Relaxed crystal structures

Mg3MnVO5 (Cm), relaxed in r2SCAN+U:
{"group": "Cm", "cell": {"a": 10.117, "b": 3.002, "c": 7.418, "beta": 119.62}, "sites": [["V", "2a", 0.002, 0, 0.003], ["Mn", "2a", 0.5996, 0, 0.3987], ["Mg", "2a", 0.1996, 0, 0.8004], ["Mg", "2a", 0.8008, 0, 0.2006], ["Mg", "2a", 0.4015, 0, 0.6041], ["O", "2a", 0.2101, 0, 0.301], ["O", "2a", 0.8021, 0, 0.7046], ["O", "2a", 0.3919, 0, 0.0965], ["O", "2a", 0.9964, 0, 0.5079], ["O", "2a", 0.6039, 0, 0.8985]]}

Mg7Mn2V3O12 (P-1), relaxed in r2SCAN+U:
{"group": "P-1", "cell": {"a": 6.026, "b": 9.029, "c": 5.279, "alpha": 89.89, "beta": 106.67, "gamma": 120.14}, "sites": [["V", "1a", 0, 0, 0], ["V", "2i", -0.001, 0.3296, 0.0016], ["Mn", "2i", 0.5098, 0.3352, 0.0003], ["Mg", "1d", 0.5, 0, 0], ["Mg", "1g", 0, 0.5, 0.5], ["Mg", "2i", -0.0004, 0.1652, 0.5026], ["Mg", "1h", 0.5, 0.5, 0.5], ["Mg", "2i", 0.5006, 0.1659, 0.4995], ["O", "2i", 0.7513, 0.9217, 0.2588], ["O", "2i", 0.7513, 0.2445, 0.2594], ["O", "2i", 0.7594, 0.5881, 0.2649], ["O", "2i", 0.254, 0.2509, 0.2665], ["O", "2i", 0.2465, 0.5824, 0.2646], ["O", "2i", 0.2587, 0.9202, 0.2555]]}

Mg5MnV2O8 (I212121), relaxed in r2SCAN+U:
{"group": "I2_12_12_1", "cell": {"a": 6.061, "b": 11.991, "c": 8.55}, "sites": [["V", "4a", -0.0001, 0, 0.25], ["V", "4c", 0, 0.25, 0.2493], ["Mn", "4b", 0.25, 0.1227, 0], ["Mg", "4a", 0.5024, 0, 0.25], ["Mg", "4c", 0, 0.25, 0.7485], ["Mg", "4b", 0.25, 0.3757, 0], ["Mg", "4b", 0.25, 0.6268, 0], ["Mg", "4b", 0.25, 0.8744, 0], ["O", "4c", 0, 0.25, 0.9954], ["O", "4c", 0, 0.25, 0.5019], ["O", "8d", 0.9919, 0.9962, 0.9969], ["O", "8d", 0.259, 0.1245, 0.2585], ["O", "8d", 0.2577, 0.3744, 0.2485]]}

Mg10Mn2V3O15 (Cm), relaxed in r2SCAN+U:
{"group": "Cm", "cell": {"a": 10.057, "b": 8.987, "c": 7.394, "beta": 119.55}, "sites": [["V", "2a", 0.002, 0, 0.002], ["V", "4b", 0.004, 0.3329, 0.0053], ["Mn", "4b", 0.6011, 0.3348, 0.4001], ["Mg", "2a", 0.6021, 0, 0.4039], ["Mg", "2a", 0.2039, 0, 0.8046], ["Mg", "4b", 0.2011, 0.3336, 0.8006], ["Mg", "2a", 0.8007, 0, 0.2023], ["Mg", "4b", 0.8031, 0.3329, 0.2033], ["Mg", "2a", 0.4042, 0, 0.6054], ["Mg", "4b", 0.4029, 0.3331, 0.6047], ["O", "2a", 0.2111, 0, 0.3008], ["O", "4b", 0.2085, 0.3372, 0.3065], ["O", "2a", 0.7989, 0, 0.699], ["O", "4b", 0.8048, 0.3339, 0.7063], ["O", "2a", 0.4011, 0, 0.1085], ["O", "4b", 0.3922, 0.334, 0.0976], ["O", "2a", 0.9982, 0, 0.51], ["O", "4b", 1.0004, 0.3367, 0.5059], ["O", "2a", 0.6053, 0, 0.8998], ["O", "4b", 0.6062, 0.3338, 0.8995]]}

Mg17Mn3V5O25 (Cm), relaxed in r2SCAN+U:
{"group": "Cm", "cell": {"a": 9.997, "b": 14.99, "c": 7.417, "beta": 119.62}, "sites": [["V", "2a", 0.0015, 0, 0], ["V", "4b", 0.0022, 0.2015, -0.0008], ["V", "4b", 0.0017, 0.4014, -0.0006], ["Mn", "2a", 0.2062, 0, 0.8006], ["Mn", "4b", 0.2062, 0.1994, 0.8008], ["Mg", "4b", 0.2043, 0.4004, 0.7979], ["Mg", "2a", 0.6041, 0, 0.4016], ["Mg", "4b", 0.6037, 0.1996, 0.4005], ["Mg", "4b", 0.6017, 0.3999, 0.3966], ["Mg", "2a", 0.8005, 0, 0.1976], ["Mg", "4b", 0.8014, 0.1994, 0.2001], ["Mg", "4b", 0.8032, 0.3999, 0.2047], ["Mg", "2a", 0.4064, 0, 0.5975], ["Mg", "4b", 0.4051, 0.2006, 0.5972], ["Mg", "4b", 0.4031, 0.4008, 0.5969], ["O", "2a", 0.2048, 0, 0.303], ["O", "4b", 0.2045, 0.2004, 0.3027], ["O", "4b", 0.204, 0.4006, 0.3019], ["O", "2a", 0.8011, 0, 0.6943], ["O", "4b", 0.804, 0.1971, 0.6911], ["O", "4b", 0.8064, 0.3999, 0.6862], ["O", "2a", 0.4038, 0, 0.1152], ["O", "4b", 0.4044, 0.199, 0.1137], ["O", "4b", 0.3984, 0.3992, 0.1019], ["O", "2a", 0.9986, 0, 0.4917], ["O", "4b", 0.9993, 0.1993, 0.4928], ["O", "4b", 0.0053, 0.3997, 0.501], ["O", "2a", 0.607, 0, 0.895], ["O", "4b", 0.6044, 0.1966, 0.8975], ["O", "4b", 0.6018, 0.3997, 0.901]]}

LiMg8Mn2ScV3O15 (Cm), relaxed in r2SCAN+U:
{"group": "Cm", "cell": {"a": 10.019, "b": 9.041, "c": 7.447, "beta": 119.76}, "sites": [["V", "2a", 0, 0, 0], ["V", "4b", -0.0031, 0.3349, -0.0001], ["Mn", "4b", 0.2103, 0.3257, 0.8059], ["Li", "2a", 0.1944, 0, 0.8069], ["Mg", "2a", 0.6023, 0, 0.3967], ["Mg", "4b", 0.6, 0.3338, 0.4026], ["Mg", "2a", 0.8018, 0, 0.2054], ["Mg", "4b", 0.7966, 0.3344, 0.194], ["Sc", "2a", 0.4034, 0, 0.6068], ["Mg", "4b", 0.4066, 0.3387, 0.5992], ["O", "2a", 0.2033, 0, 0.3053], ["O", "4b", 0.2013, 0.3329, 0.3014], ["O", "2a", 0.803, 0, 0.6881], ["O", "4b", 0.8043, 0.3317, 0.6863], ["O", "2a", 0.4003, 0, 0.1116], ["O", "4b", 0.4034, 0.3328, 0.1149], ["O", "2a", -0.0014, 0, 0.4937], ["O", "4b", 0.9981, 0.334, 0.4947], ["O", "2a", 0.6032, 0, 0.9053], ["O", "4b", 0.5983, 0.3327, 0.9016]]}

LiMg8Mn2ScV3O15 (Cm), relaxed in HSE06:
{"group": "Cm", "cell": {"a": 9.994, "b": 9.009, "c": 7.42, "beta": 119.46}, "sites": [["V", "2a", 0.0025, 0, 0.9975], ["V", "4b", 0.0011, 0.3316, 0.9962], ["Mn", "4b", 0.2013, 0.3351, 0.784], ["Li", "2a", 0.5951, 0, 0.3944], ["Sc", "2a", 0.797, 0, 0.1987], ["Mg", "2a", 0.2035, 0, 0.7944], ["Mg", "4b", 0.6052, 0.3289, 0.3975], ["Mg", "4b", 0.8048, 0.3393, 0.197], ["Mg", "2a", 0.4027, 0, 0.5876], ["Mg", "4b", 0.4033, 0.3322, 0.5972], ["O", "2a", 0.2032, 0, 0.2983], ["O", "4b", 0.2062, 0.3288, 0.2945], ["O", "2a", 0.8114, 0, 0.6924], ["O", "4b", 0.8031, 0.3376, 0.6883], ["O", "2a", 0.3941, 0, 0.0874], ["O", "4b", 0.404, 0.3332, 0.1088], ["O", "2a", 0.0019, 0, 0.4931], ["O", "4b", 0.9964, 0.3297, 0.4914], ["O", "2a", 0.5998, 0, 0.8965], ["O", "4b", 0.6039, 0.337, 0.8941]]}

LiMg8Mn2ScV3O15 (P1), relaxed in r2SCAN+U:
{"group": "P1", "cell": {"a": 5.219, "b": 5.226, "c": 12.505, "alpha": 86.05, "beta": 98.01, "gamma": 120.1}, "sites": [["V", "1a", 0, 0, 0], ["V", "1a", 0.3417, 0.6725, -0.0001], ["V", "1a", 0.6715, 0.3425, -0.0001], ["Mg", "1a", 0.4039, 0.0043, 0.2018], ["Li", "1a", 0.7362, 0.6753, 0.2013], ["Sc", "1a", 0.0698, 0.338, 0.198], ["Mg", "1a", 0.8025, -0.001, 0.4031], ["Mn", "1a", 0.133, 0.6712, 0.4021], ["Mn", "1a", 0.4761, 0.3403, 0.4021], ["Mg", "1a", 0.2057, 0.0049, 0.6036], ["Mg", "1a", 0.5367, 0.67, 0.6037], ["Mg", "1a", 0.8717, 0.3363, 0.6037], ["Mg", "1a", 0.6039, 0.0047, 0.7989], ["Mg", "1a", 0.9372, 0.671, 0.7988], ["Mg", "1a", 0.2691, 0.3365, 0.799], ["O", "1a", 0.6994, 0.01, 0.1015], ["O", "1a", 0.0461, 0.6751, 0.1028], ["O", "1a", 0.3693, 0.3309, 0.103], ["O", "1a", 0.1015, 0.011, 0.2987], ["O", "1a", 0.4358, 0.6781, 0.2988], ["O", "1a", 0.7695, 0.3151, 0.3004], ["O", "1a", 0.5146, 0.0033, 0.5082], ["O", "1a", 0.8391, 0.68, 0.5075], ["O", "1a", 0.1642, 0.3282, 0.5079], ["O", "1a", 0.9048, 0.0038, 0.703], ["O", "1a", 0.2369, 0.6706, 0.7012], ["O", "1a", 0.571, 0.3374, 0.7013], ["O", "1a", 0.3038, 0.0043, 0.8954], ["O", "1a", 0.6335, 0.6696, 0.8939], ["O", "1a", 0.9693, 0.3388, 0.8952]]}
